Relaxed structures: H3OBr

One point defect at a time was put into a sheet of H3OBr: H vacancy; O vacancy; Br vacancy. The perfect cell has 35 atoms. Its lattice was held, and the atoms relaxed.

A sheet of H3OBr, relaxed in HSE06:
35
Lattice="-2.5101 13.043 0 -10.0405 -8.6953 0 0 0 14.1117" pbc="T T F"
O -7.53 -4.348 6.52
O -10.041 0 6.52
O -5.02 0 6.52
O 0 0 6.52
O -7.53 4.348 6.52
O -2.51 4.348 6.52
O -5.02 8.695 6.52
H -10.041 -7.741 6.86
H -8.357 -4.825 6.86
H -6.704 -4.825 6.86
H -7.53 -3.393 6.86
H -10.867 -0.477 6.86
H -9.214 -0.477 6.86
H -5.847 -0.477 6.86
H -4.194 -0.477 6.86
H -0.826 -0.477 6.86
H -10.041 0.954 6.86
H -5.02 0.954 6.86
H -11.724 3.871 6.86
H -8.357 3.871 6.86
H -6.704 3.871 6.86
H -3.336 3.871 6.86
H -1.684 3.871 6.86
H -7.53 5.302 6.86
H -2.51 5.302 6.86
H -5.847 8.218 6.86
H -4.194 8.218 6.86
H -5.02 9.65 6.86
Br -10.041 -5.797 7.56
Br -7.53 -1.449 7.56
Br -2.51 -1.449 7.56
Br -10.041 2.898 7.56
Br -5.02 2.898 7.56
Br -7.53 7.246 7.56
Br -2.51 7.246 7.56

A sheet of H3OBr, relaxed in PBEsol:
35
Lattice="-2.453 12.7462 0 -9.812 -8.4975 0 0 0 14.1117" pbc="T T F"
O -7.359 -4.249 6.477
O -9.812 0 6.477
O -4.906 0 6.477
O 0 0 6.477
O -7.359 4.249 6.477
O -2.453 4.249 6.477
O -4.906 8.497 6.477
H -9.812 -7.53 6.851
H -8.197 -4.733 6.851
H -6.521 -4.733 6.851
H -7.359 -3.281 6.851
H -10.65 -0.484 6.851
H -8.974 -0.484 6.851
H -5.744 -0.484 6.851
H -4.068 -0.484 6.851
H -0.838 -0.484 6.851
H -9.812 0.968 6.851
H -4.906 0.968 6.851
H -11.427 3.765 6.851
H -8.197 3.765 6.851
H -6.521 3.765 6.851
H -3.291 3.765 6.851
H -1.615 3.765 6.851
H -7.359 5.217 6.851
H -2.453 5.217 6.851
H -5.744 8.014 6.851
H -4.068 8.014 6.851
H -4.906 9.465 6.851
Br -9.812 -5.665 7.631
Br -7.359 -1.416 7.631
Br -2.453 -1.416 7.631
Br -9.812 2.832 7.631
Br -4.906 2.832 7.631
Br -7.359 7.081 7.631
Br -2.453 7.081 7.631

A sheet of H3OBr, relaxed in r2SCAN:
35
Lattice="-2.4754 12.8628 0 -9.9018 -8.5752 0 0 0 14.1117" pbc="T T F"
O -7.426 -4.288 6.49
O -9.902 0 6.49
O -4.951 0 6.49
O 0 0 6.49
O -7.426 4.288 6.49
O -2.475 4.288 6.49
O -4.951 8.575 6.49
H -9.902 -7.623 6.851
H -8.251 -4.764 6.851
H -6.601 -4.764 6.851
H -7.426 -3.335 6.851
H -10.727 -0.476 6.851
H -9.077 -0.476 6.851
H -5.776 -0.476 6.851
H -4.126 -0.476 6.851
H -0.825 -0.476 6.851
H -9.902 0.953 6.851
H -4.951 0.953 6.851
H -11.552 3.811 6.851
H -8.251 3.811 6.851
H -6.601 3.811 6.851
H -3.3 3.811 6.851
H -1.65 3.811 6.851
H -7.426 5.24 6.851
H -2.475 5.24 6.851
H -5.776 8.099 6.851
H -4.126 8.099 6.851
H -4.951 9.528 6.851
Br -9.902 -5.717 7.617
Br -7.426 -1.429 7.617
Br -2.475 -1.429 7.617
Br -9.902 2.858 7.617
Br -4.951 2.858 7.617
Br -7.426 7.146 7.617
Br -2.475 7.146 7.617

A sheet of H3OBr, relaxed in r2SCAN+D3(BJ)-ATM:
35
Lattice="-2.4589 12.7768 0 -9.8356 -8.5179 0 0 0 14.1117" pbc="T T F"
O -7.377 -4.259 6.48
O -9.836 0 6.48
O -4.918 0 6.48
O 0 0 6.48
O -7.377 4.259 6.48
O -2.459 4.259 6.48
O -4.918 8.518 6.48
H -9.836 -7.567 6.847
H -8.201 -4.735 6.847
H -6.553 -4.735 6.847
H -7.377 -3.308 6.847
H -10.659 -0.476 6.847
H -9.012 -0.476 6.847
H -5.742 -0.476 6.847
H -4.094 -0.476 6.847
H -0.824 -0.476 6.847
H -9.836 0.951 6.847
H -4.918 0.951 6.847
H -11.471 3.783 6.847
H -8.201 3.783 6.847
H -6.553 3.783 6.847
H -3.283 3.783 6.847
H -1.635 3.783 6.847
H -7.377 5.21 6.847
H -2.459 5.21 6.847
H -5.742 8.042 6.847
H -4.094 8.042 6.847
H -4.918 9.469 6.847
Br -9.836 -5.679 7.64
Br -7.377 -1.42 7.64
Br -2.459 -1.42 7.64
Br -9.836 2.839 7.64
Br -4.918 2.839 7.64
Br -7.377 7.098 7.64
Br -2.459 7.098 7.64

A neutral H vacancy in a sheet of H3OBr, 35-atom cell, spin-polarized, relaxed in HSE06:
34
Lattice="-2.5101 13.043 0 -10.0405 -8.6953 0 0 0 14.1117" pbc="T T F"
O -8.053 -4.643 6.439
O -10.061 0.041 6.467
O -5.056 -0.037 6.464
O -7.423 4.341 6.518
O -5.101 8.708 6.484
O -2.341 4.389 6.672
O -12.399 4.463 6.678
H -7.217 -5.056 6.758
H -7.999 -3.712 6.757
H -9.221 -0.474 6.755
H -5.896 -0.529 6.771
H -4.225 -0.51 6.784
H -10.878 -0.429 6.818
H -5.042 0.906 6.816
H -10.028 0.975 6.844
H -7.455 5.324 6.809
H -5.955 8.242 6.794
H -4.292 8.221 6.836
H -5.074 9.662 6.805
H -0.71 -0.369 6.931
H -8.236 3.868 6.876
H -6.59 3.897 6.867
H -11.581 3.922 6.985
H -3.175 3.87 6.954
H -2.425 5.37 6.958
H -9.858 -7.682 7.092
H -1.533 3.994 7.086
Br -7.598 -1.522 7.324
Br -2.427 -1.372 7.428
Br -7.64 7.251 7.366
Br -4.864 2.88 7.523
Br -2.55 7.291 7.549
Br -9.956 2.918 7.616
Br -9.698 -5.598 7.966

A neutral H vacancy in a sheet of H3OBr, 35-atom cell, spin-polarized, relaxed in PBEsol:
34
Lattice="-2.453 12.7462 0 -9.812 -8.4975 0 0 0 14.1117" pbc="T T F"
O -7.786 -4.49 6.39
O -4.937 -0.039 6.424
O -9.845 0.031 6.488
O -7.288 4.239 6.492
O -4.967 8.512 6.454
O -2.306 4.279 6.58
O -12.119 4.357 6.592
H -6.964 -4.929 6.775
H -7.755 -3.556 6.77
H -8.996 -0.492 6.807
H -5.781 -0.541 6.775
H -4.089 -0.511 6.778
H -4.926 0.921 6.803
H -7.316 5.233 6.822
H -5.835 8.046 6.799
H -4.149 8.017 6.845
H -4.939 9.483 6.803
H -10.677 -0.448 6.868
H -0.728 -0.372 6.895
H -9.811 0.98 6.892
H -8.11 3.757 6.891
H -6.439 3.785 6.859
H -3.146 3.752 6.909
H -2.379 5.264 6.93
H -9.637 -7.454 6.99
H -11.296 3.822 6.964
H -1.47 3.863 6.981
Br -7.412 -1.509 7.448
Br -2.378 -1.345 7.514
Br -7.472 7.104 7.473
Br -4.784 2.81 7.579
Br -9.741 2.846 7.716
Br -2.504 7.11 7.65
Br -9.509 -5.485 7.835

A neutral H vacancy in a sheet of H3OBr, 35-atom cell, spin-polarized, relaxed in r2SCAN:
34
Lattice="-2.4754 12.8628 0 -9.9018 -8.5752 0 0 0 14.1117" pbc="T T F"
O -7.928 -4.577 6.424
O -4.983 -0.04 6.426
O -9.93 0.042 6.459
O -7.331 4.286 6.489
O -5.027 8.592 6.454
O -9.748 -8.442 6.64
O -2.296 4.308 6.62
H -7.105 -4.996 6.777
H -7.887 -3.651 6.77
H -9.092 -0.474 6.766
H -5.82 -0.533 6.758
H -4.152 -0.508 6.769
H -10.748 -0.43 6.825
H -4.972 0.903 6.795
H -6.497 3.841 6.849
H -7.362 5.266 6.808
H -5.882 8.13 6.789
H -4.222 8.101 6.823
H -4.997 9.544 6.795
H -0.706 -0.354 6.913
H -9.897 0.974 6.856
H -8.14 3.811 6.869
H -3.133 3.795 6.922
H -2.382 5.288 6.93
H -11.41 3.881 6.974
H -9.722 -7.545 7.072
H -1.493 3.913 7.056
Br -7.49 -1.511 7.393
Br -7.537 7.161 7.445
Br -2.39 -1.349 7.489
Br -4.803 2.838 7.56
Br -2.522 7.176 7.598
Br -9.821 2.883 7.679
Br -9.582 -5.532 8

A neutral H vacancy in a sheet of H3OBr, 35-atom cell, spin-polarized, relaxed in r2SCAN+D3(BJ)-ATM:
34
Lattice="-2.4589 12.7768 0 -9.8356 -8.5179 0 0 0 14.1117" pbc="T T F"
O -7.893 -4.561 6.415
O -9.873 0.044 6.443
O -4.95 -0.044 6.415
O -4.998 8.54 6.449
O -7.275 4.256 6.485
O -9.678 -8.37 6.634
O -2.265 4.274 6.613
H -5.785 -0.538 6.748
H -7.066 -4.974 6.766
H -7.85 -3.632 6.753
H -9.037 -0.474 6.752
H -4.119 -0.51 6.765
H -10.689 -0.427 6.817
H -4.94 0.898 6.79
H -9.836 0.974 6.846
H -7.309 5.234 6.809
H -4.195 8.047 6.821
H -5.853 8.081 6.787
H -4.964 9.49 6.796
H -0.701 -0.341 6.912
H -8.084 3.78 6.869
H -6.442 3.813 6.851
H -3.101 3.761 6.918
H -2.356 5.252 6.927
H -11.326 3.865 6.971
H -9.652 -7.477 7.075
H -1.465 3.881 7.059
Br -7.447 -1.512 7.398
Br -2.37 -1.333 7.515
Br -7.497 7.118 7.465
Br -4.762 2.814 7.581
Br -2.511 7.127 7.618
Br -9.753 2.863 7.698
Br -9.513 -5.494 8.031

A neutral O vacancy in a sheet of H3OBr, 35-atom cell, relaxed in HSE06:
34
Lattice="-2.5101 13.043 0 -10.0405 -8.6953 0 0 0 14.1117" pbc="T T F"
O -7.549 -4.394 6.512
O -10.071 0.039 6.512
O -4.971 0.007 6.512
O -2.534 4.235 6.53
O -7.616 4.425 6.53
O -4.911 8.731 6.53
H -8.357 -4.922 6.808
H -7.589 -3.438 6.841
H -5.779 -0.506 6.841
H -9.223 -0.404 6.841
H -4.11 -0.429 6.808
H -10.125 1.003 6.808
H -1.719 3.71 6.817
H -8.478 3.982 6.817
H -4.863 9.699 6.817
H -6.703 -4.834 6.857
H -10.876 -0.473 6.857
H -5.013 0.96 6.857
H -3.378 3.791 6.875
H -6.818 3.907 6.87
H -2.484 5.185 6.87
H -7.578 5.378 6.875
H -4.104 8.222 6.875
H -5.759 8.299 6.87
H -10.041 -8.151 7.264
Br -10.046 -6.068 7.316
Br -2.272 -1.319 7.316
H -0.471 -0.273 7.264
Br -10.272 3.039 7.316
H -12.079 4.076 7.264
Br -7.53 -1.449 7.461
Br -5.124 2.899 7.546
Br -2.459 7.157 7.546
Br -7.479 7.335 7.546

A neutral O vacancy in a sheet of H3OBr, 35-atom cell, relaxed in PBEsol:
34
Lattice="-2.453 12.7462 0 -9.812 -8.4975 0 0 0 14.1117" pbc="T T F"
O -7.374 -4.281 6.472
O -9.833 0.029 6.472
O -4.87 0.003 6.472
O -2.49 4.142 6.483
O -7.433 4.334 6.483
O -4.795 8.519 6.483
H -8.193 -4.82 6.799
H -7.418 -3.314 6.84
H -5.686 -0.519 6.84
H -8.973 -0.416 6.84
H -3.994 -0.437 6.799
H -9.889 1.008 6.799
H -1.664 3.606 6.801
H -8.31 3.887 6.801
H -4.743 9.502 6.801
H -6.516 -4.725 6.852
H -10.646 -0.492 6.852
H -4.915 0.968 6.852
H -3.345 3.695 6.866
H -6.627 3.806 6.859
H -2.435 5.104 6.859
H -7.392 5.298 6.866
H -3.98 8.002 6.866
H -5.656 8.085 6.859
H -9.812 -7.934 7.198
H -0.488 -0.282 7.198
H -11.777 3.967 7.198
Br -9.815 -5.903 7.411
Br -2.245 -1.3 7.411
Br -10.016 2.954 7.411
Br -7.359 -1.416 7.554
Br -5.016 2.834 7.623
Br -2.399 6.985 7.623
Br -7.303 7.176 7.623

A neutral O vacancy in a sheet of H3OBr, 35-atom cell, relaxed in r2SCAN:
34
Lattice="-2.4754 12.8628 0 -9.9018 -8.5752 0 0 0 14.1117" pbc="T T F"
O -7.437 -4.325 6.475
O -9.929 0.029 6.475
O -4.913 0.009 6.475
O -2.511 4.179 6.491
O -7.503 4.373 6.491
O -4.839 8.598 6.491
H -8.245 -4.85 6.792
H -6.594 -4.764 6.844
H -7.48 -3.373 6.831
H -10.731 -0.482 6.844
H -5.716 -0.504 6.831
H -9.083 -0.411 6.831
H -4.055 -0.428 6.792
H -9.979 0.99 6.792
H -4.954 0.959 6.844
H -1.697 3.657 6.799
H -8.362 3.928 6.799
H -4.794 9.565 6.799
H -3.352 3.737 6.862
H -6.708 3.854 6.857
H -2.459 5.126 6.857
H -7.465 5.322 6.862
H -4.036 8.092 6.862
H -5.685 8.17 6.857
H -9.901 -8.029 7.268
H -0.473 -0.273 7.268
H -11.904 4.014 7.268
Br -9.903 -5.961 7.385
Br -2.264 -1.308 7.385
Br -10.112 2.981 7.385
Br -7.426 -1.429 7.534
Br -5.055 2.861 7.607
Br -2.425 7.055 7.607
Br -7.372 7.235 7.607

A neutral O vacancy in a sheet of H3OBr, 35-atom cell, relaxed in r2SCAN+D3(BJ)-ATM:
34
Lattice="-2.4589 12.7768 0 -9.8356 -8.5179 0 0 0 14.1117" pbc="T T F"
O -7.38 -4.295 6.46
O -9.865 0.021 6.46
O -4.885 0.015 6.46
O -2.502 4.156 6.479
O -7.445 4.348 6.479
O -4.807 8.532 6.479
H -8.189 -4.819 6.779
H -6.541 -4.734 6.839
H -7.424 -3.344 6.821
H -10.665 -0.487 6.839
H -5.686 -0.498 6.821
H -9.02 -0.416 6.821
H -4.027 -0.424 6.779
H -9.914 0.983 6.779
H -4.925 0.962 6.839
H -1.687 3.633 6.788
H -8.304 3.903 6.788
H -4.762 9.499 6.788
H -3.339 3.713 6.859
H -6.653 3.829 6.854
H -2.449 5.101 6.854
H -7.41 5.294 6.859
H -4.005 8.029 6.859
H -5.652 8.106 6.854
H -9.835 -7.97 7.28
H -0.475 -0.274 7.28
H -11.82 3.984 7.28
Br -9.837 -5.909 7.407
Br -2.259 -1.306 7.407
Br -10.034 2.956 7.407
Br -7.377 -1.42 7.557
Br -5.022 2.842 7.637
Br -2.409 7.006 7.637
Br -7.322 7.187 7.637

A neutral Br vacancy in a sheet of H3OBr, 35-atom cell, spin-polarized, relaxed in HSE06:
34
Lattice="-2.5101 13.043 0 -10.0405 -8.6953 0 0 0 14.1117" pbc="T T F"
O -5.064 -0.103 6.538
O -10.108 0.09 6.538
O -7.419 4.361 6.538
O -10.012 -8.287 6.583
O -7.898 -4.527 6.583
O -2.171 4.119 6.583
O -5.02 8.695 6.563
H -4.216 -0.563 6.849
H -10.93 -0.415 6.849
H -7.445 5.325 6.849
H -10.027 -7.319 6.885
H -8.729 -5.024 6.885
H -7.046 -4.982 6.888
H -7.892 -3.564 6.9
H -5.886 -0.583 6.875
H -9.283 -0.405 6.855
H -0.791 -0.102 6.888
H -5.048 0.859 6.855
H -10.112 1.041 6.875
H -3.008 3.643 6.9
H -1.325 3.648 6.885
H -8.26 3.894 6.855
H -6.593 3.889 6.875
H -11.691 4.269 6.9
H -2.203 5.084 6.888
H -4.217 8.168 6.874
H -5.879 8.263 6.874
H -4.965 9.655 6.874
Br -2.397 -1.367 7.428
Br -2.495 7.107 7.428
Br -7.659 7.303 7.428
Br -7.661 -1.552 7.46
Br -4.866 2.837 7.46
Br -10.065 3.063 7.46

A neutral Br vacancy in a sheet of H3OBr, 35-atom cell, spin-polarized, relaxed in PBEsol:
34
Lattice="-2.453 12.7462 0 -9.812 -8.4975 0 0 0 14.1117" pbc="T T F"
O -9.8 -8.066 6.543
O -7.739 -4.454 6.543
O -4.951 -0.103 6.494
O -9.879 0.091 6.494
O -2.085 4.023 6.543
O -7.247 4.261 6.494
O -4.906 8.497 6.557
H -9.812 -7.073 6.85
H -8.593 -4.961 6.85
H -4.09 -0.564 6.845
H -10.709 -0.424 6.845
H -9.041 -0.414 6.839
H -4.933 0.874 6.839
H -1.219 3.536 6.85
H -8.103 3.788 6.839
H -7.278 5.237 6.845
H -6.876 -4.912 6.891
H -7.733 -3.473 6.884
H -5.786 -0.591 6.857
H -0.816 -0.087 6.891
H -9.884 1.057 6.857
H -2.938 3.537 6.884
H -6.408 3.782 6.857
H -11.406 4.185 6.884
H -2.121 4.999 6.891
H -4.09 7.96 6.897
H -5.78 8.06 6.897
H -4.848 9.473 6.897
Br -7.49 -1.536 7.514
Br -2.34 -1.322 7.524
Br -4.737 2.778 7.514
Br -9.85 3.006 7.514
Br -2.428 6.936 7.524
Br -7.497 7.132 7.524

A neutral Br vacancy in a sheet of H3OBr, 35-atom cell, spin-polarized, relaxed in r2SCAN:
34
Lattice="-2.4754 12.8628 0 -9.9018 -8.5752 0 0 0 14.1117" pbc="T T F"
O -4.998 -0.12 6.509
O -9.983 0.101 6.509
O -7.299 4.307 6.509
O -9.877 -8.095 6.567
O -7.854 -4.506 6.567
O -2.072 4.026 6.567
O -4.951 8.575 6.553
H -4.148 -0.574 6.843
H -10.8 -0.408 6.843
H -9.157 -0.396 6.842
H -4.981 0.842 6.842
H -8.141 3.841 6.842
H -7.331 5.27 6.843
H -9.891 -7.113 6.877
H -8.698 -5.01 6.877
H -7.002 -4.954 6.889
H -7.846 -3.543 6.895
H -5.818 -0.599 6.862
H -0.789 -0.035 6.889
H -9.987 1.051 6.862
H -1.214 3.547 6.877
H -2.911 3.551 6.895
H -6.474 3.836 6.862
H -11.522 4.279 6.895
H -2.111 4.989 6.889
H -4.153 8.039 6.88
H -5.814 8.153 6.88
H -4.885 9.534 6.88
Br -7.577 -1.553 7.492
Br -2.343 -1.332 7.482
Br -4.768 2.79 7.492
Br -9.934 3.051 7.492
Br -2.457 6.983 7.482
Br -7.577 7.212 7.482

A neutral Br vacancy in a sheet of H3OBr, 35-atom cell, spin-polarized, relaxed in r2SCAN+D3(BJ)-ATM:
34
Lattice="-2.4589 12.7768 0 -9.8356 -8.5179 0 0 0 14.1117" pbc="T T F"
O -4.967 -0.122 6.498
O -9.917 0.103 6.498
O -7.247 4.278 6.498
O -4.918 8.518 6.54
O -9.815 -8.023 6.565
O -7.815 -4.489 6.565
O -2.04 3.994 6.565
H -4.118 -0.574 6.837
H -10.733 -0.406 6.837
H -9.093 -0.393 6.835
H -4.949 0.84 6.835
H -8.088 3.812 6.835
H -7.28 5.239 6.837
H -9.829 -7.038 6.874
H -8.661 -4.994 6.874
H -6.964 -4.934 6.893
H -7.807 -3.526 6.895
H -5.786 -0.6 6.856
H -0.791 -0.02 6.893
H -9.922 1.052 6.856
H -2.878 3.52 6.895
H -1.18 3.514 6.874
H -6.423 3.807 6.856
H -11.445 4.265 6.895
H -2.08 4.954 6.893
H -4.122 7.982 6.873
H -5.78 8.096 6.873
H -4.852 9.475 6.873
Br -7.529 -1.549 7.51
Br -2.325 -1.321 7.504
Br -4.73 2.772 7.51
Br -9.872 3.036 7.51
Br -2.44 6.932 7.504
Br -7.53 7.165 7.504
